Relaxed structures: P63mc CdBr2(0001) [4H polytype] on R3c Ag3AsSe3(11-20)

8 cells of CdBr2(0001) on 2 of Ag3AsSe3(11-20), with [1-100] along [1-10-1]; the film is strained by +3.7% and −0.6% in the plane and −1.1% along its normal. The learned potential PET-MAD placed the film on the substrate, for up to three pairs of terminations. DFT then relaxed up to 6 Å on each side of the interface, with the rest of the substrate held and the rest of the film rigid, and the same atoms of each slab alone.

The interface (48 Ag, 16 As, 64 Br, 32 Cd and 48 Se atoms), relaxed in r2SCAN+rVV10:
208
Lattice="7.1638 0 0 -0.1674 15.8674 0 0 0 60.48" pbc="T T F"
Se 2.589 0.184 7.196
Se 6.087 8.117 7.196
Se 4.014 4.01 7.769
Se 0.349 11.944 7.769
Ag 4.041 6.663 7.886
Ag 0.375 14.596 7.886
Ag 0.713 1.502 8.2
Ag 4.211 9.436 8.2
Se 1.609 6.748 9.124
Se 5.107 14.681 9.124
As 3.807 0.775 9.195
As 0.142 8.708 9.195
Ag 1.893 3.821 9.262
Ag 5.391 11.754 9.262
As 5.469 4.712 9.515
As 1.803 12.645 9.515
Se 6.845 2.76 10.089
Se 3.179 10.694 10.089
Ag 3.541 7.654 10.63
Ag -0.125 15.587 10.63
Se 2.557 0.07 11.212
Se 6.056 8.004 11.212
Se 3.93 4.34 11.36
Se 0.265 12.274 11.36
Ag 1.257 5.85 11.551
Ag 4.755 13.783 11.551
Ag 1.863 2.37 12.157
Ag 5.361 10.304 12.157
Ag 5.138 2.389 12.672
Ag 1.472 10.323 12.672
Ag 5.187 5.526 13.193
Ag 1.522 13.46 13.193
Se 6.269 0.176 13.263
Se 2.604 8.11 13.263
Se 0.558 4.274 13.45
Se 4.056 12.207 13.45
Ag 0.161 7.743 13.99
Ag 3.659 15.676 13.99
Se 3.593 2.936 14.99
Se -0.073 10.869 14.99
As 0.408 0.924 15.177
As 2.157 4.891 15.177
As 3.906 8.858 15.177
As 5.655 12.825 15.177
Se 5.342 6.902 15.364
Se 1.676 14.836 15.364
Ag 5.575 3.776 16.365
Ag 1.91 11.71 16.365
Se 5.973 0.307 16.905
Se 2.307 8.24 16.905
Se 0.855 4.143 17.092
Se 4.353 12.076 17.092
Ag 3.438 1.56 17.162
Ag 6.936 9.493 17.162
Ag 6.887 6.356 17.682
Ag 3.222 14.29 17.682
Ag 3.305 6.356 18.349
Ag 6.804 14.29 18.349
Ag 7.02 1.56 18.87
Se 4.437 4.143 18.939
Ag 3.355 9.493 18.87
Se 0.771 12.076 18.939
Se 2.391 0.307 19.127
Se 5.889 8.24 19.127
Ag 1.994 3.776 19.667
Ag 5.492 11.71 19.667
Se 1.76 6.902 20.667
Se 5.258 14.836 20.667
As 3.99 0.924 20.854
As 5.739 4.891 20.854
As 0.324 8.858 20.854
As 2.073 12.825 20.854
Se 0.011 2.936 21.041
Se 3.509 10.869 21.041
Ag 3.743 7.743 22.042
Ag 0.077 15.676 22.042
Se 4.14 4.274 22.582
Se 0.474 12.207 22.582
Se 2.688 0.176 22.769
Ag 1.605 5.526 22.838
Se 6.186 8.11 22.769
Ag 5.104 13.46 22.838
Ag 1.556 2.389 23.359
Ag 5.054 10.323 23.359
Ag 5.287 2.423 24.031
Ag 1.669 10.354 24.014
Ag 4.957 5.779 24.479
Ag 1.257 13.725 24.485
Se 0.437 4.305 24.696
Se 3.907 12.254 24.687
Se 6.177 0.12 24.775
Se 2.522 8.04 24.781
Ag 0.048 7.621 25.38
Ag 3.532 15.546 25.351
Se 3.248 2.678 26.149
Se 6.732 10.667 26.076
As 5.414 12.68 26.548
As 1.946 4.698 26.564
As 0.292 0.837 26.757
Ag 5.475 3.842 26.76
As 3.797 8.732 26.776
Ag 1.785 11.797 26.797
Se 5.263 6.768 26.869
Se 1.577 14.731 26.865
Ag 0.711 9.484 27.957
Ag 4.394 1.665 28.147
Ag 3.944 14.716 28.129
Ag 0.477 6.689 28.163
Se 0.406 4.038 28.266
Se 3.896 12.05 28.27
Se 6.287 0.136 28.73
Se 2.61 8.063 28.746
Br 1.401 1.169 31.511
Br 4.911 3.141 31.47
Br 1.336 5.204 31.602
Br 4.92 7.117 31.6
Br 1.195 13.036 31.556
Br 4.719 14.985 31.61
Br 1.201 9.131 31.701
Br 4.813 11.037 31.656
Cd 0.151 3.149 33.001
Cd 0.021 15.042 33.045
Cd 3.733 1.17 33.084
Cd 3.72 5.123 33.076
Cd 0.083 7.116 33.218
Cd 3.651 9.077 33.163
Cd 0.009 11.101 33.212
Cd 3.564 13.028 33.153
Br 6.141 1.174 34.56
Br 2.529 3.144 34.602
Br 6.079 5.06 34.634
Br 2.361 15.057 34.636
Br 2.505 7.096 34.682
Br 6.009 9.08 34.741
Br 2.415 11.085 34.707
Br 5.988 13.104 34.669
Br 1.278 1.142 37.781
Br 4.839 3.126 37.781
Br 1.236 5.109 37.781
Br 4.797 7.093 37.781
Br 1.194 9.076 37.781
Br 4.755 11.059 37.781
Br 1.152 13.043 37.781
Br 4.713 15.026 37.781
Cd 6.052 1.144 39.323
Cd 2.449 3.127 39.323
Cd 6.01 5.111 39.323
Cd 2.407 7.094 39.323
Cd 5.968 9.078 39.323
Cd 2.365 11.061 39.323
Cd 5.926 13.045 39.323
Cd 2.324 15.028 39.323
Br 3.658 1.144 40.868
Br 0.055 3.127 40.868
Br 3.616 5.11 40.868
Br 0.013 7.094 40.868
Br 3.574 9.077 40.868
Br -0.029 11.061 40.868
Br 3.532 13.044 40.868
Br -0.071 15.028 40.868
Br 1.283 1.147 44.018
Br 4.844 3.131 44.018
Br 1.242 5.114 44.018
Br 4.803 7.098 44.018
Br 1.2 9.081 44.018
Br 4.761 11.065 44.018
Br 1.158 13.048 44.018
Br 4.719 15.031 44.018
Cd 3.673 1.146 45.561
Cd 0.07 3.129 45.561
Cd 3.631 5.113 45.561
Cd 0.029 7.096 45.561
Cd 3.59 9.08 45.561
Cd -0.013 11.063 45.561
Cd 3.548 13.046 45.561
Cd -0.055 15.03 45.561
Br 6.066 1.147 47.104
Br 2.464 3.131 47.104
Br 6.025 5.114 47.104
Br 2.422 7.098 47.104
Br 5.983 9.081 47.104
Br 2.38 11.064 47.104
Br 5.941 13.048 47.104
Br 2.338 15.031 47.104
Br 1.234 1.129 50.233
Br 4.795 3.112 50.233
Br 1.192 5.096 50.233
Br 4.753 7.079 50.233
Br 1.15 9.062 50.233
Br 4.711 11.046 50.233
Br 1.108 13.029 50.233
Br 4.669 15.013 50.233
Cd 6.01 1.132 51.766
Cd 2.407 3.116 51.766
Cd 5.968 5.099 51.766
Cd 2.365 7.083 51.766
Cd 5.926 9.066 51.766
Cd 2.324 11.05 51.766
Cd 5.885 13.033 51.766
Cd 2.282 15.016 51.766
Br 3.618 1.132 53.297
Br 0.016 3.116 53.297
Br 3.577 5.099 53.297
Br -0.026 7.083 53.297
Br 3.535 9.066 53.297
Br -0.068 11.05 53.297
Br 3.493 13.033 53.297
Br -0.11 15.016 53.297

The strained slab of P63mc CdBr2(0001) [4H polytype] alone (64 Br and 32 Cd atoms), relaxed in r2SCAN+rVV10:
96
Lattice="7.1638 0 0 -0.1674 15.8674 0 0 0 35.84" pbc="T T F"
Br 1.343 1.162 7.063
Br 4.903 3.145 7.06
Br 1.301 5.128 7.062
Br 4.861 7.112 7.063
Br 1.259 9.094 7.063
Br 4.819 11.078 7.062
Br 1.214 13.06 7.063
Br 4.775 15.046 7.062
Cd 3.737 1.163 8.6
Cd 0.132 3.145 8.598
Cd 3.694 5.128 8.598
Cd 0.092 7.111 8.602
Cd 3.652 9.096 8.599
Cd 0.048 11.077 8.601
Cd 3.609 13.061 8.598
Cd 0.006 15.046 8.598
Br 6.127 1.16 10.131
Br 2.523 3.143 10.129
Br 6.084 5.125 10.132
Br 2.484 7.11 10.131
Br 6.041 9.091 10.134
Br 2.439 11.075 10.131
Br 6 13.059 10.13
Br 2.398 15.044 10.129
Br 1.295 1.144 13.264
Br 4.856 3.127 13.264
Br 1.253 5.111 13.264
Br 4.814 7.094 13.264
Br 1.211 9.078 13.264
Br 4.772 11.061 13.264
Br 1.169 13.044 13.264
Br 4.73 15.028 13.264
Cd 6.069 1.146 14.806
Cd 2.466 3.129 14.806
Cd 6.027 5.112 14.806
Cd 2.424 7.096 14.806
Cd 5.985 9.079 14.806
Cd 2.382 11.063 14.806
Cd 5.943 13.046 14.806
Cd 2.34 15.03 14.806
Br 3.674 1.145 16.352
Br 0.071 3.129 16.352
Br 3.632 5.112 16.352
Br 0.03 7.096 16.352
Br 3.591 9.079 16.352
Br -0.012 11.062 16.352
Br 3.549 13.046 16.352
Br -0.054 15.029 16.352
Br 1.3 1.149 19.501
Br 4.861 3.132 19.501
Br 1.258 5.116 19.501
Br 4.819 7.099 19.501
Br 1.216 9.083 19.501
Br 4.777 11.066 19.501
Br 1.175 13.05 19.501
Br 4.736 15.033 19.501
Cd 3.69 1.148 21.044
Cd 0.087 3.131 21.044
Cd 3.648 5.114 21.044
Cd 0.045 7.098 21.044
Cd 3.606 9.081 21.044
Cd 0.003 11.065 21.044
Cd 3.564 13.048 21.044
Cd -0.038 15.032 21.044
Br 6.083 1.149 22.588
Br 2.48 3.132 22.588
Br 6.041 5.116 22.588
Br 2.438 7.099 22.588
Br 5.999 9.083 22.588
Br 2.397 11.066 22.588
Br 5.958 13.049 22.588
Br 2.355 15.033 22.588
Br 1.25 1.131 25.717
Br 4.811 3.114 25.717
Br 1.209 5.097 25.717
Br 4.77 7.081 25.717
Br 1.167 9.064 25.717
Br 4.728 11.048 25.717
Br 1.125 13.031 25.717
Br 4.686 15.014 25.717
Cd 6.027 1.134 27.249
Cd 2.424 3.118 27.249
Cd 5.985 5.101 27.249
Cd 2.382 7.084 27.249
Cd 5.943 9.068 27.249
Cd 2.34 11.051 27.249
Cd 5.901 13.035 27.249
Cd 2.298 15.018 27.249
Br 3.635 1.134 28.78
Br 0.032 3.118 28.78
Br 3.593 5.101 28.78
Br -0.01 7.084 28.78
Br 3.551 9.068 28.78
Br -0.051 11.051 28.78
Br 3.51 13.035 28.78
Br -0.093 15.018 28.78
